Relaxed structures from a DFT study of gaseous Ir(PH3); name: (phosphine)iridium

They can include metastable forms and fragments. An ion may have rearranged or come apart. Learned potentials proposed many of the starting structures.

The neutral form of Ir(PH3) (3 H, 1 Ir and 1 P atoms, doublet), relaxed in ωB97X-D3(BJ):
5
pbc="F F F"
Ir -0.979 -1.674 0.797
P 0.001 0.004 -0.002
H -0.714 0.903 -0.825
H 0.575 0.953 0.873
H 1.118 -0.187 -0.844

The cation of Ir(PH3) (3 H, 1 Ir and 1 P atoms, charge +1, triplet), relaxed in ωB97X-D3(BJ):
5
pbc="F F F"
Ir -1 -1.697 0.799
P 0.038 0.068 -0.031
H -0.752 0.912 -0.825
H 0.585 0.94 0.92
H 1.129 -0.224 -0.862

The anion of Ir(PH3) (3 H, 1 Ir and 1 P atoms, charge -1, triplet), relaxed in ωB97X-D3(BJ):
5
pbc="F F F"
Ir -1.022 -1.73 0.815
P -0.022 -0.038 0.017
H -0.667 0.937 -0.814
H 0.598 0.964 0.833
H 1.114 -0.134 -0.851
